Relaxed point defects in WZn3N4 (Pmn21)

Each is one defect in a periodic cell, named by the atoms that it adds and removes. Nearby atoms may have rearranged, and its site needn't be the most stable one. Unless it was free, the lattice is the bulk crystal's, which may come from another functional.

One N vacancy (N31W8Zn24, charge -3), loosely relaxed in r2SCAN+rVV10:
63
Lattice="6.495 5.6169 -5.2936 6.495 -5.6169 -5.2936 -6.495 5.6169 -5.2936" pbc="T T T"
N 6.497 4.645 -13.997
Zn 4.847 3.741 -13.224
Zn 8.146 3.74 -13.224
N 3.269 6.577 -11.362
N 6.496 0.826 -11.302
N 3.224 0.961 -11.339
N 9.768 0.961 -11.339
N 1.541 3.782 -11.165
N 4.962 3.791 -11.196
N 8.03 3.789 -11.198
N 1.543 9.388 -11.198
Zn 1.605 1.905 -10.564
Zn 4.891 1.852 -10.616
Zn 8.102 1.852 -10.614
Zn 3.211 4.668 -10.571
W 6.497 4.677 -10.573
Zn 1.601 7.444 -10.567
W 0.002 10.269 -10.575
W 0.001 4.677 -10.315
N 6.496 -0.934 -8.773
N 6.496 4.646 -8.704
N 3.274 -0.834 -8.571
N 9.718 -0.834 -8.57
N -1.721 1.775 -8.552
N 1.725 1.775 -8.552
N 4.804 1.839 -8.582
N 8.19 1.837 -8.581
N -1.759 7.465 -8.553
N 1.763 7.463 -8.551
N 3.277 4.84 -8.55
Zn -1.375 3.872 -8.159
Zn 1.382 3.868 -8.164
Zn 0.004 6.286 -8.156
Zn 4.924 -1.835 -7.865
Zn 8.068 -1.835 -7.866
W 3.266 0.936 -7.939
Zn 6.496 0.912 -7.88
W 9.73 0.936 -7.939
Zn 0.002 0.952 -7.934
Zn 4.842 3.74 -7.932
Zn 8.151 3.738 -7.932
W 3.296 6.595 -7.923
N 3.23 0.961 -6.07
N -1.53 3.798 -6.005
N 1.534 3.798 -6.003
N 6.496 -4.823 -5.902
N 4.955 -1.835 -5.869
N 0.002 0.824 -5.904
N 6.496 0.818 -5.871
N 4.955 3.772 -5.905
W 0.002 4.683 -5.352
Zn 4.892 -3.712 -5.269
Zn 3.286 -0.949 -5.277
Zn 4.897 1.828 -5.275
Zn -1.613 1.915 -5.308
Zn 1.618 1.915 -5.308
Zn -3.224 4.665 -5.319
Zn 3.227 4.665 -5.318
N 3.215 -0.775 -3.258
N -1.663 1.878 -3.277
N 1.665 1.879 -3.275
Zn 0.002 0.949 -2.641
W 3.204 0.979 -2.631

One N vacancy (N31W8Zn24, charge -2, atomic moments summing to 0.8 μB), loosely relaxed in r2SCAN+rVV10:
63
Lattice="6.495 5.6169 -5.2936 6.495 -5.6169 -5.2936 -6.495 5.6169 -5.2936" pbc="T T T"
N 6.496 4.649 -14.009
Zn 4.852 3.751 -13.228
Zn 8.14 3.751 -13.228
N 3.237 0.971 -11.354
N 9.756 0.971 -11.354
N 3.262 6.581 -11.362
N 6.496 0.818 -11.302
N 4.96 3.793 -11.2
N 8.031 3.792 -11.201
N 1.546 9.4 -11.206
N 1.538 3.797 -11.144
Zn 1.608 1.895 -10.566
Zn 4.898 1.857 -10.612
Zn 8.095 1.857 -10.612
Zn 3.229 4.678 -10.572
W 6.497 4.676 -10.574
Zn 1.596 7.463 -10.584
W 0.002 10.279 -10.585
W 0.001 4.674 -10.356
N 6.496 -0.944 -8.766
N 6.497 4.65 -8.703
N 3.279 -0.831 -8.565
N 9.713 -0.832 -8.565
N -1.72 1.784 -8.553
N 1.724 1.786 -8.551
N 4.799 1.841 -8.581
N 8.194 1.839 -8.58
N -1.741 7.472 -8.559
N 1.746 7.472 -8.558
N 3.211 4.811 -8.545
Zn 0.003 6.33 -8.167
Zn -1.372 3.816 -8.102
Zn 1.374 3.817 -8.102
Zn 4.914 -1.847 -7.869
Zn 8.078 -1.848 -7.87
Zn 0.002 0.943 -7.936
W 3.267 0.939 -7.938
Zn 6.496 0.919 -7.894
W 9.727 0.938 -7.938
Zn 4.829 3.749 -7.941
Zn 8.165 3.747 -7.941
W 3.264 6.582 -7.933
N 3.236 0.965 -6.069
N -1.529 3.792 -5.991
N 1.532 3.792 -5.991
N 6.497 -4.81 -5.906
N 0.002 0.822 -5.904
N 6.496 0.822 -5.886
N 4.952 3.784 -5.912
N 4.958 -1.818 -5.85
Zn 4.89 -3.721 -5.274
Zn 3.267 -0.939 -5.279
Zn 4.9 1.847 -5.29
Zn -1.615 1.904 -5.301
Zn 1.619 1.905 -5.3
Zn -3.226 4.672 -5.317
W 0.002 4.682 -5.342
Zn 3.228 4.673 -5.317
N 3.286 -0.806 -3.252
N -1.684 1.857 -3.267
N 1.688 1.857 -3.266
Zn 0.002 0.948 -2.643
W 3.236 0.965 -2.64

One Zn vacancy (N32W8Zn23, charge -2), loosely relaxed in r2SCAN+rVV10:
63
Lattice="6.495 5.6169 -5.2936 6.495 -5.6169 -5.2936 -6.495 5.6169 -5.2936" pbc="T T T"
N 6.497 4.504 -14.111
Zn 4.882 3.798 -13.225
Zn 8.113 3.798 -13.225
N 3.248 0.953 -11.371
N 9.746 0.953 -11.371
N 3.247 6.593 -11.352
N 6.497 0.815 -11.21
N 1.534 3.776 -11.21
N 4.938 3.786 -11.205
N 8.058 3.784 -11.206
N 1.561 9.381 -11.249
Zn 4.875 1.878 -10.578
Zn 8.12 1.877 -10.577
W 0.002 4.663 -10.58
Zn 3.244 4.685 -10.607
W 6.499 4.677 -10.578
Zn 1.626 7.495 -10.569
Zn 1.589 1.844 -10.544
N 6.496 -0.971 -8.72
N 6.497 4.647 -8.694
N 0.001 4.664 -8.713
N 3.248 -0.826 -8.587
N 9.745 -0.827 -8.587
N 4.836 1.816 -8.562
N 8.16 1.814 -8.561
N -1.867 1.912 -8.598
N 1.873 1.913 -8.598
N 3.248 4.816 -8.574
N -1.707 7.461 -8.547
N 1.712 7.461 -8.546
Zn 4.859 3.732 -7.97
Zn 8.135 3.73 -7.97
Zn 4.85 -1.867 -7.943
Zn 8.142 -1.868 -7.944
Zn 6.497 0.932 -7.922
W 3.263 0.955 -7.942
W 9.735 0.953 -7.943
Zn -1.622 3.736 -7.932
Zn 1.625 3.737 -7.932
Zn 0.002 6.575 -7.943
W 3.254 6.573 -7.94
N 3.252 0.977 -6.058
N 4.937 3.765 -5.955
N 6.498 -4.789 -5.902
N 4.965 -1.84 -5.915
N 6.497 0.813 -5.892
N -1.537 3.788 -5.914
N 1.539 3.788 -5.915
N 0.001 0.798 -5.778
Zn 4.911 -3.773 -5.251
Zn 3.255 -0.932 -5.313
Zn -1.602 1.855 -5.328
Zn 1.605 1.856 -5.329
Zn 4.873 1.878 -5.277
W 6.497 4.635 -5.324
Zn -3.261 4.668 -5.301
W 0.002 4.668 -5.292
Zn 3.264 4.667 -5.301
N 3.25 -0.802 -3.28
N -1.704 1.842 -3.268
N 1.708 1.841 -3.268
Zn 0.002 0.928 -2.637
W 3.246 0.956 -2.647

One interstitial N atom (N33W8Zn24, charge +1), loosely relaxed in r2SCAN+rVV10:
65
Lattice="6.495 5.6169 -5.2936 6.495 -5.6169 -5.2936 -6.495 5.6169 -5.2936" pbc="T T T"
N 6.476 4.69 -14.006
Zn 4.864 3.748 -13.263
Zn 8.094 3.775 -13.234
N 3.208 0.975 -11.382
N 3.207 6.59 -11.379
N 9.68 1.033 -11.349
N 1.445 3.756 -11.284
N 6.474 0.835 -11.236
N 4.918 3.798 -11.206
N 7.989 3.825 -11.215
N 1.524 9.423 -11.219
Zn 3.161 4.637 -10.928
Zn 1.558 1.861 -10.625
Zn 4.854 1.878 -10.624
Zn 8.041 1.922 -10.583
W 6.459 4.703 -10.593
Zn 1.575 7.516 -10.571
W -0.008 10.299 -10.575
N 6.486 -0.957 -8.774
N -0.071 4.687 -8.756
N 2.766 4.904 -8.824
N 6.523 4.688 -8.728
N 3.217 -0.803 -8.575
N 9.718 -0.802 -8.573
N 1.671 1.804 -8.612
N 4.808 1.751 -8.608
N -1.731 1.858 -8.564
N 8.185 1.864 -8.571
N -1.74 7.462 -8.557
N 1.651 7.518 -8.57
N 3.838 4.798 -8.168
Zn 8.086 -1.894 -8.015
Zn 4.852 -1.797 -7.96
Zn 6.524 0.891 -7.962
W 3.228 0.957 -7.964
W 9.72 0.972 -7.962
Zn -1.689 3.775 -7.959
Zn -0.016 6.595 -7.971
Zn -0.038 0.936 -7.94
Zn 1.344 3.594 -7.941
Zn 8.155 3.779 -7.942
W 3.249 6.696 -7.903
Zn 5.234 3.463 -7.818
N 3.217 0.979 -6.106
N 1.542 3.811 -5.975
N 6.423 -4.792 -5.926
N 4.896 -1.801 -5.94
N 6.472 0.825 -5.945
N -0.037 0.852 -5.914
N -1.563 3.812 -5.945
N 4.964 3.747 -5.848
Zn 4.844 -3.709 -5.292
Zn 3.198 -0.906 -5.315
W 6.439 -0.937 -5.332
Zn 4.845 1.831 -5.267
Zn -1.661 1.907 -5.317
Zn 1.596 1.893 -5.313
Zn -3.27 4.696 -5.308
W -0.016 4.686 -5.341
Zn 3.245 4.676 -5.32
N 3.229 -0.789 -3.299
N 1.669 1.828 -3.3
N -1.739 1.919 -3.295
W 3.213 0.966 -2.658
Zn -0.04 0.967 -2.648

One interstitial N atom (N33W8Zn24, charge +3), loosely relaxed in r2SCAN+rVV10:
65
Lattice="6.495 5.6169 -5.2936 6.495 -5.6169 -5.2936 -6.495 5.6169 -5.2936" pbc="T T T"
N 6.499 4.683 -14.03
Zn 4.903 3.781 -13.235
Zn 8.094 3.777 -13.235
W 3.272 6.575 -13.222
N 3.248 0.953 -11.378
N 9.747 0.951 -11.377
N 3.234 6.569 -11.363
N 1.592 3.749 -11.303
N 4.953 3.78 -11.216
N 8.039 3.777 -11.218
N 1.547 9.396 -11.216
N 6.497 0.766 -11.071
Zn 1.609 1.87 -10.564
Zn 4.816 1.902 -10.575
Zn 8.178 1.899 -10.574
Zn 3.244 4.668 -10.582
W 6.498 4.654 -10.592
Zn 1.61 7.489 -10.577
N -0.008 4.65 -9.509
N 6.502 4.654 -8.727
N 3.199 -0.794 -8.584
N 9.794 -0.796 -8.577
N 4.738 1.873 -8.574
N 8.258 1.869 -8.574
N 3.194 4.763 -8.555
N 1.674 7.446 -8.553
N -1.669 7.453 -8.553
N -1.686 1.865 -8.542
N 1.696 1.871 -8.538
N 6.496 -0.966 -8.405
N 0.024 4.619 -8.384
Zn 4.62 -2.013 -8.076
Zn 8.373 -2.013 -8.065
Zn 6.497 1.255 -8.054
Zn 0.006 0.94 -7.937
W 3.232 0.956 -7.929
Zn 4.878 3.786 -7.934
Zn 8.128 3.784 -7.938
W -3.202 6.536 -7.937
W 3.211 6.536 -7.936
Zn -1.905 3.598 -7.669
Zn 1.918 3.6 -7.656
Zn 0 6.944 -7.685
W 6.489 -0.963 -6.372
N 3.265 0.953 -6.07
N 4.894 -1.876 -6.024
N 6.494 0.871 -6.027
N 6.5 -4.787 -5.901
N 0.003 0.803 -5.924
N 4.955 3.783 -5.918
N -1.494 3.796 -5.754
N 1.5 3.797 -5.744
Zn 4.891 -3.747 -5.277
Zn 3.254 -0.949 -5.295
Zn -1.607 1.79 -5.28
Zn 1.61 1.788 -5.275
Zn 4.887 1.875 -5.284
Zn -3.3 4.713 -5.287
Zn 3.305 4.714 -5.279
W 6.5 4.67 -5.304
W 0.001 4.67 -5.062
N 3.315 -0.852 -3.268
N -1.722 1.739 -3.281
N 1.731 1.741 -3.277
Zn 0.005 0.917 -2.617

One interstitial N atom (N33W8Zn24, charge -1), loosely relaxed in r2SCAN+rVV10:
65
Lattice="6.495 5.6169 -5.2936 6.495 -5.6169 -5.2936 -6.495 5.6169 -5.2936" pbc="T T T"
N 6.521 4.657 -14.009
Zn 4.867 3.766 -13.237
W 3.238 6.566 -13.225
Zn 8.021 3.672 -13.125
N 3.238 1.112 -11.519
N 9.735 0.969 -11.368
N 3.239 6.586 -11.36
N 1.479 9.351 -11.312
N 6.44 0.833 -11.212
N 1.54 3.8 -11.213
N 4.932 3.803 -11.213
N 7.991 3.749 -11.098
Zn 8.085 1.83 -10.577
Zn 1.636 1.89 -10.555
Zn 4.842 1.895 -10.56
W 0.009 4.689 -10.573
Zn 3.234 4.682 -10.586
W 6.465 4.687 -10.574
Zn 1.593 7.487 -10.59
W 0.03 10.3 -10.59
N 3.21 -0.362 -9.291
N 6.448 -0.954 -8.716
N 0.012 4.715 -8.711
N 6.465 4.712 -8.712
N -1.713 1.81 -8.565
N 8.186 1.805 -8.566
N 3.24 4.839 -8.563
N 1.677 7.435 -8.572
N -1.699 7.502 -8.629
N 9.73 -0.814 -8.546
N 1.662 1.956 -8.531
N 4.806 1.951 -8.538
N 3.236 -1.029 -8.017
Zn 0.023 0.954 -7.951
W 3.235 1.005 -8.041
Zn -1.613 3.739 -8.047
Zn 8.09 3.733 -8.047
Zn 8.098 -1.851 -7.942
Zn 6.447 0.959 -7.947
Zn 1.62 3.823 -7.903
Zn 4.859 3.819 -7.901
Zn -0.044 6.592 -7.943
W 3.24 6.596 -7.942
Zn 4.949 -1.94 -7.836
N 3.238 0.985 -6.069
N -1.496 3.735 -6.016
N 6.532 -4.785 -5.918
N 0.001 0.824 -5.933
N 6.475 0.827 -5.93
N 1.525 3.852 -5.889
N 4.953 3.853 -5.888
N 4.979 -1.864 -5.808
Zn -3.253 4.658 -5.793
Zn 3.237 -0.872 -5.354
Zn 1.631 1.896 -5.372
Zn 4.842 1.899 -5.37
Zn 4.891 -3.784 -5.283
Zn -1.609 1.867 -5.297
W -0.047 4.683 -5.297
Zn 3.238 4.691 -5.273
N 3.237 -0.817 -3.271
N -1.693 1.819 -3.279
N 1.679 1.886 -3.336
W 3.237 1.009 -2.759
Zn 0.028 0.971 -2.65

One interstitial N atom (N33W8Zn24, charge -3), loosely relaxed in r2SCAN+rVV10:
65
Lattice="6.495 5.6169 -5.2936 6.495 -5.6169 -5.2936 -6.495 5.6169 -5.2936" pbc="T T T"
N 6.38 4.588 -14.076
Zn 8.108 3.915 -13.255
Zn 4.818 3.675 -13.235
W 3.25 6.538 -13.217
N 3.248 0.944 -11.401
N 3.249 6.55 -11.358
N 9.743 1.014 -11.252
N 6.513 0.817 -11.219
N 1.507 3.759 -11.248
N 4.993 3.763 -11.249
N 8.04 3.835 -11.197
N 1.538 9.406 -11.229
Zn 8.087 1.907 -10.571
W 0.025 4.667 -10.563
W 6.477 4.668 -10.563
Zn 1.669 7.517 -10.521
Zn 1.655 1.879 -10.427
Zn 4.837 1.885 -10.419
Zn 3.249 4.508 -10.419
N 3.26 2.891 -9.002
N 6.614 -1.035 -8.784
N 0.054 4.632 -8.694
N 6.445 4.633 -8.693
N 3.245 -0.792 -8.604
N 9.744 -0.842 -8.585
N 3.24 5.262 -8.554
N -1.705 7.404 -8.594
N 5.073 1.446 -8.491
N 1.429 1.466 -8.496
N -1.743 1.847 -8.548
N 8.243 1.847 -8.547
N 1.635 7.625 -8.531
Zn 4.882 -1.702 -7.964
W 3.252 1.065 -8.008
Zn 1.698 3.615 -8.029
Zn 4.806 3.622 -8.022
Zn 8.177 -1.943 -7.941
Zn -1.607 3.752 -7.943
Zn 8.107 3.752 -7.943
Zn 0.037 6.576 -7.942
W 3.247 6.86 -7.85
Zn -0.19 0.785 -7.843
Zn 6.696 0.78 -7.842
N 3.248 1.025 -6.093
N 1.561 3.778 -5.997
N 4.937 3.778 -5.994
N 6.477 -4.8 -5.927
N 4.955 -1.781 -5.904
N -1.535 3.79 -5.935
N -0.068 0.825 -5.831
N 6.567 0.824 -5.831
Zn 3.248 4.708 -5.36
Zn 4.905 -3.709 -5.278
Zn 3.25 -0.863 -5.347
Zn 1.611 1.873 -5.345
Zn 4.887 1.872 -5.346
Zn -3.246 4.68 -5.281
W 0.035 4.662 -5.342
W 6.465 4.662 -5.341
Zn -1.666 1.9 -5.23
N 3.25 -0.85 -3.292
N 1.708 1.785 -3.299
N -1.635 2.006 -3.24
W 3.25 0.917 -2.663
Zn -0.035 0.961 -2.65

One interstitial N atom (N33W8Zn24, charge +2, atomic moments summing to 0.7 μB), loosely relaxed in r2SCAN+rVV10:
65
Lattice="6.495 5.6169 -5.2936 6.495 -5.6169 -5.2936 -6.495 5.6169 -5.2936" pbc="T T T"
N 6.503 4.676 -14.025
Zn 4.9 3.771 -13.231
Zn 8.103 3.761 -13.229
W 3.281 6.583 -13.225
N 9.745 0.938 -11.378
N 3.25 0.952 -11.379
N 3.245 6.573 -11.364
N 1.618 3.738 -11.326
N 4.957 3.78 -11.212
N 8.041 3.777 -11.212
N 1.553 9.4 -11.211
N 6.502 0.769 -11.049
Zn 1.606 1.88 -10.572
Zn 4.825 1.897 -10.578
Zn 8.175 1.894 -10.579
Zn 3.236 4.664 -10.587
W 6.5 4.655 -10.589
Zn 1.62 7.489 -10.567
N -0.105 4.714 -9.516
N 6.498 4.65 -8.724
N 3.204 -0.792 -8.574
N 9.803 -0.784 -8.582
N 4.746 1.865 -8.572
N 8.261 1.869 -8.573
N 3.197 4.761 -8.557
N -1.672 7.455 -8.554
N -1.68 1.882 -8.54
N 1.696 1.863 -8.545
N 1.667 7.439 -8.542
N 6.499 -0.97 -8.405
N 0.009 4.648 -8.334
Zn 4.662 -1.995 -8.083
Zn 8.351 -1.981 -8.052
Zn 6.503 1.19 -8.067
Zn 0.007 0.942 -7.945
W 3.231 0.963 -7.926
Zn 4.864 3.773 -7.936
Zn 8.128 3.775 -7.934
W -3.21 6.543 -7.941
W 3.211 6.529 -7.939
Zn -1.822 3.665 -7.702
Zn 1.771 3.66 -7.736
Zn -0.013 6.81 -7.712
W 6.485 -0.956 -6.232
N 3.272 0.952 -6.067
N 4.879 -1.909 -6.031
N 6.523 0.905 -6.039
N 6.502 -4.794 -5.907
N 0.008 0.802 -5.928
N 4.963 3.781 -5.92
N -1.495 3.795 -5.747
N 1.511 3.789 -5.746
Zn 4.891 -3.757 -5.279
Zn 3.267 -0.958 -5.295
Zn -1.599 1.802 -5.286
Zn 1.616 1.8 -5.283
Zn 4.91 1.867 -5.286
Zn -3.289 4.711 -5.286
Zn 3.299 4.691 -5.291
W 6.503 4.667 -5.3
W 0.014 4.661 -5.056
N 3.294 -0.844 -3.267
N -1.724 1.742 -3.283
N 1.727 1.758 -3.28
Zn 0.006 0.922 -2.626

One interstitial N atom (N33W8Zn24, charge -2, atomic moments summing to 0.8 μB), loosely relaxed in r2SCAN+rVV10:
65
Lattice="6.495 5.6169 -5.2936 6.495 -5.6169 -5.2936 -6.495 5.6169 -5.2936" pbc="T T T"
N 6.413 4.612 -14.058
Zn 4.831 3.694 -13.235
Zn 8.112 3.881 -13.24
W 3.251 6.546 -13.214
N 3.248 0.94 -11.404
N 3.249 6.558 -11.353
N 9.743 1.005 -11.275
N 6.512 0.813 -11.217
N 1.519 3.76 -11.234
N 4.982 3.762 -11.237
N 8.037 3.827 -11.197
N 1.533 9.404 -11.225
Zn 8.092 1.903 -10.572
W 0.023 4.664 -10.561
W 6.476 4.665 -10.56
Zn 1.633 1.857 -10.473
Zn 4.863 1.859 -10.472
Zn 3.25 4.547 -10.477
Zn 1.659 7.512 -10.532
N 3.269 2.762 -9.024
N 6.581 -1.011 -8.765
N 0.05 4.639 -8.694
N 6.445 4.639 -8.693
N 3.247 -0.778 -8.617
N 9.744 -0.836 -8.575
N -1.743 1.851 -8.553
N 8.246 1.852 -8.552
N 3.234 5.159 -8.55
N -1.702 7.417 -8.589
N 1.434 1.586 -8.485
N 5.069 1.565 -8.484
N 1.655 7.593 -8.53
W 3.251 1.034 -8.008
Zn 1.708 3.658 -8.001
Zn 4.794 3.66 -7.995
Zn 8.163 -1.924 -7.94
Zn 4.879 -1.738 -7.949
Zn -1.61 3.755 -7.945
Zn 8.108 3.756 -7.945
Zn 0.026 6.572 -7.944
W 3.246 6.798 -7.867
Zn -0.175 0.821 -7.849
Zn 6.685 0.815 -7.849
N 3.249 1.014 -6.104
N 1.563 3.78 -5.974
N 4.935 3.781 -5.973
N 6.48 -4.803 -5.924
N 4.956 -1.789 -5.905
N -1.53 3.787 -5.931
N -0.056 0.818 -5.838
N 6.555 0.818 -5.839
Zn 4.899 -3.714 -5.279
Zn 3.249 -0.872 -5.337
Zn 1.614 1.872 -5.334
Zn 4.884 1.871 -5.335
Zn -3.246 4.674 -5.309
W 0.031 4.661 -5.329
Zn 3.248 4.703 -5.33
W 6.469 4.663 -5.328
Zn -1.656 1.894 -5.241
N 3.249 -0.841 -3.293
N 1.704 1.798 -3.294
N -1.657 1.971 -3.24
W 3.249 0.926 -2.667
Zn -0.026 0.956 -2.651

One interstitial W atom (N32W9Zn24, charge +6), loosely relaxed in r2SCAN+rVV10:
65
Lattice="6.495 5.6169 -5.2936 6.495 -5.6169 -5.2936 -6.495 5.6169 -5.2936" pbc="T T T"
N 6.523 4.711 -13.959
Zn 4.871 3.71 -13.602
Zn 8.115 3.755 -13.188
Zn 3.258 4.821 -11.696
N 3.234 6.776 -11.474
N 9.727 0.982 -11.382
N 3.239 0.975 -11.31
N 6.62 0.761 -11.246
N 7.956 3.816 -11.182
N 1.521 9.429 -11.173
N 1.753 3.699 -10.904
N 4.721 3.697 -10.877
Zn 1.453 1.611 -10.767
Zn 5.023 1.628 -10.769
Zn 8.116 1.915 -10.598
Zn 1.608 7.519 -10.557
W 0.038 4.66 -10.54
W 6.435 4.661 -10.535
W -0.012 10.274 -10.541
W 3.227 3.287 -9.643
N 6.444 -0.907 -8.66
N 1.84 1.975 -8.661
N 4.631 1.975 -8.657
N -0.077 4.712 -8.71
N 6.551 4.714 -8.705
N -1.678 1.934 -8.597
N 8.146 1.936 -8.599
N 3.238 -0.825 -8.53
N 9.729 -0.763 -8.481
N 3.225 4.684 -8.518
N -1.701 7.419 -8.531
N 1.737 7.471 -8.541
Zn 8.087 -1.904 -8.256
W 9.728 1.125 -8.038
Zn 0.034 6.591 -7.957
Zn 4.854 -1.865 -7.89
Zn -0.115 0.927 -7.897
W 3.235 0.89 -7.884
Zn 6.578 0.934 -7.905
Zn -1.689 3.809 -7.89
Zn 8.161 3.807 -7.886
W -3.257 6.565 -7.914
W 3.234 6.575 -7.932
Zn 1.258 3.683 -7.707
Zn 5.207 3.686 -7.709
N 3.235 0.896 -6.055
N 6.342 -4.853 -5.953
N 5.01 -1.803 -5.884
N -0.058 0.786 -5.896
N 6.526 0.783 -5.9
N -1.543 3.813 -5.881
N 1.536 3.709 -5.794
N 4.934 3.711 -5.794
Zn 3.233 4.671 -5.351
Zn 4.844 -3.705 -5.302
Zn 3.235 -0.998 -5.26
Zn 1.598 1.771 -5.257
Zn 4.875 1.768 -5.263
Zn -1.639 1.905 -5.262
Zn -3.257 4.653 -5.253
W -0.011 4.656 -5.242
N 3.235 -0.784 -3.258
N 1.682 1.807 -3.233
N -1.762 1.852 -3.248
Zn -0.056 0.977 -2.665

One interstitial W atom (N32W9Zn24, charge +5, atomic moments summing to 0.9 μB), loosely relaxed in r2SCAN+rVV10:
65
Lattice="6.495 5.6169 -5.2936 6.495 -5.6169 -5.2936 -6.495 5.6169 -5.2936" pbc="T T T"
N 6.52 4.708 -13.957
Zn 4.879 3.726 -13.484
Zn 8.115 3.748 -13.193
Zn 3.24 4.823 -11.625
N 3.233 6.773 -11.468
N 9.727 0.977 -11.388
N 6.619 0.752 -11.252
N 3.233 0.989 -11.3
N 7.96 3.805 -11.189
N 1.526 9.433 -11.173
N 1.715 3.707 -10.967
N 4.754 3.708 -10.954
Zn 1.425 1.687 -10.81
Zn 5.04 1.683 -10.811
Zn 8.116 1.908 -10.598
W 0.041 4.658 -10.553
W 6.431 4.657 -10.552
Zn 1.598 7.517 -10.575
W -0.013 10.271 -10.536
W 3.235 3.226 -9.554
N 6.452 -0.911 -8.662
N 1.792 1.935 -8.66
N 4.677 1.938 -8.66
N -0.069 4.705 -8.716
N 6.543 4.705 -8.715
N -1.683 1.93 -8.599
N 8.154 1.931 -8.6
N 1.735 7.46 -8.552
N 3.239 -0.823 -8.525
N 9.729 -0.761 -8.491
N 3.235 4.671 -8.483
N -1.706 7.434 -8.52
Zn 8.086 -1.897 -8.167
W 9.73 1.111 -8.035
Zn 0.03 6.582 -7.967
Zn 4.858 -1.868 -7.895
W 3.236 0.891 -7.876
Zn -0.064 0.962 -7.933
Zn 6.537 0.962 -7.935
Zn -1.685 3.804 -7.895
Zn 8.158 3.804 -7.892
W -3.259 6.571 -7.905
W 3.234 6.57 -7.935
Zn 1.273 3.691 -7.716
Zn 5.197 3.696 -7.715
N 6.343 -4.862 -5.958
N 3.235 0.906 -6.045
N 5.004 -1.811 -5.89
N -0.053 0.787 -5.914
N 6.52 0.788 -5.916
N -1.544 3.814 -5.88
N 1.536 3.705 -5.798
N 4.937 3.71 -5.796
Zn 4.841 -3.71 -5.303
Zn 3.233 -0.996 -5.263
Zn 4.881 1.772 -5.252
Zn -1.628 1.899 -5.278
Zn -3.255 4.673 -5.254
Zn 3.235 4.661 -5.319
Zn 1.589 1.768 -5.248
W -0.005 4.651 -5.241
N 3.236 -0.778 -3.253
N -1.763 1.845 -3.256
N 1.681 1.813 -3.225
Zn -0.058 0.965 -2.673

N in place of one Zn atom (N33W8Zn23, charge +1), loosely relaxed in r2SCAN+rVV10:
64
Lattice="6.495 5.6169 -5.2936 6.495 -5.6169 -5.2936 -6.495 5.6169 -5.2936" pbc="T T T"
N 6.476 4.689 -14.022
Zn 4.875 3.776 -13.263
Zn 8.086 3.773 -13.227
N 9.708 0.967 -11.379
N 2.918 1.456 -11.365
N 3.215 6.556 -11.372
N 1.718 3.44 -11.3
N 6.416 0.846 -11.212
N 4.98 3.785 -11.242
N 8.062 3.798 -11.191
N 1.534 9.389 -11.232
N 1.967 2.211 -10.822
Zn 8.089 1.878 -10.59
W 0.075 4.527 -10.583
Zn 3.383 4.732 -10.579
W 6.51 4.686 -10.6
Zn 1.61 7.487 -10.57
Zn 4.928 1.958 -10.489
N -0.025 4.637 -8.754
N 6.489 -0.963 -8.701
N 6.479 4.663 -8.743
N 9.755 -0.788 -8.598
N 8.177 1.84 -8.563
N -1.734 1.862 -8.555
N 3.214 4.813 -8.589
N -1.726 7.465 -8.571
N 1.67 7.463 -8.553
N 3.22 -0.821 -8.536
N 4.781 1.857 -8.526
N 1.719 1.826 -8.239
Zn 8.17 -1.859 -8.107
Zn -0.015 0.944 -7.986
W 9.722 0.964 -7.951
Zn 4.841 -1.857 -7.936
W 3.253 0.941 -7.859
Zn 6.479 0.944 -7.931
Zn 1.644 3.75 -7.93
Zn -1.662 3.754 -7.915
Zn 4.847 3.767 -7.93
Zn 8.102 3.758 -7.945
Zn -0.017 6.56 -7.948
W 3.219 6.584 -7.946
N 3.321 0.895 -5.975
N 5.002 -1.863 -5.877
N 6.573 0.658 -5.903
N -0.045 0.833 -5.91
N 4.931 3.729 -5.916
N -1.613 3.838 -5.893
N 1.487 3.832 -5.899
Zn 1.619 1.864 -5.443
Zn 4.89 -3.807 -5.278
Zn 4.947 1.829 -5.32
Zn -1.65 1.899 -5.301
W -0.05 4.696 -5.281
Zn 3.251 4.676 -5.337
W 6.471 4.662 -5.313
Zn 3.267 -0.964 -5.229
Zn -3.339 4.642 -5.216
N 1.689 1.842 -3.375
N -1.74 1.854 -3.274
N 3.234 -0.758 -3.169
Zn -0.029 0.934 -2.675
W 3.197 1.051 -2.695
N -0.119 0.732 -0.702

N in place of one Zn atom (N33W8Zn23, charge +3), loosely relaxed in r2SCAN+rVV10:
64
Lattice="6.495 5.6169 -5.2936 6.495 -5.6169 -5.2936 -6.495 5.6169 -5.2936" pbc="T T T"
N 6.524 4.694 -13.994
Zn 4.863 3.767 -13.267
Zn 8.112 3.749 -13.192
N 9.711 0.949 -11.373
N 3.214 6.579 -11.372
N 6.46 0.805 -11.215
N 2.958 1.414 -11.15
N 4.984 3.782 -11.234
N 8.067 3.802 -11.177
N 1.528 9.386 -11.232
N 1.665 3.418 -11.093
Zn 8.106 1.87 -10.589
W 6.514 4.685 -10.594
Zn 3.402 4.779 -10.559
Zn 1.591 7.485 -10.568
Zn 5.008 1.931 -10.539
N 2.141 2.271 -10.478
W 0.017 4.556 -10.542
N 1.955 2.109 -9.16
N 6.534 -1.018 -8.708
N -0.1 4.676 -8.725
N 6.465 4.651 -8.743
N 3.277 -0.795 -8.569
N 9.725 -0.808 -8.57
N 8.167 1.849 -8.564
N -1.77 1.883 -8.572
N 3.257 4.806 -8.576
N 1.674 7.462 -8.55
N 4.848 1.777 -8.542
N -1.797 7.447 -8.536
W 3.27 0.966 -8.065
Zn 8.174 -1.908 -7.976
Zn 1.612 3.844 -7.99
Zn 4.885 -1.88 -7.91
Zn -0.28 0.819 -7.887
Zn 6.545 0.874 -7.924
W 9.693 0.961 -7.949
Zn -1.712 3.767 -7.905
Zn 4.865 3.754 -7.884
Zn 8.087 3.759 -7.944
Zn -0.035 6.59 -7.942
W 3.225 6.58 -7.934
N 3.217 0.981 -6.213
N 6.374 -4.894 -5.97
N 1.5 3.787 -6.003
N 4.946 -1.822 -5.867
N 6.534 0.674 -5.894
N -0.015 0.847 -5.932
N 4.931 3.707 -5.885
N -1.584 3.815 -5.894
Zn 1.595 1.889 -5.397
Zn 4.873 -3.786 -5.297
Zn 3.235 -0.882 -5.253
Zn 4.879 1.809 -5.314
Zn -1.637 1.883 -5.269
W -0.016 4.658 -5.293
Zn 3.24 4.655 -5.323
W 6.474 4.659 -5.3
Zn -3.307 4.514 -5.233
N 1.697 1.823 -3.362
N -1.731 1.853 -3.257
N 3.201 -0.707 -3.157
Zn -0.043 0.917 -2.643
W 3.153 1.052 -2.574
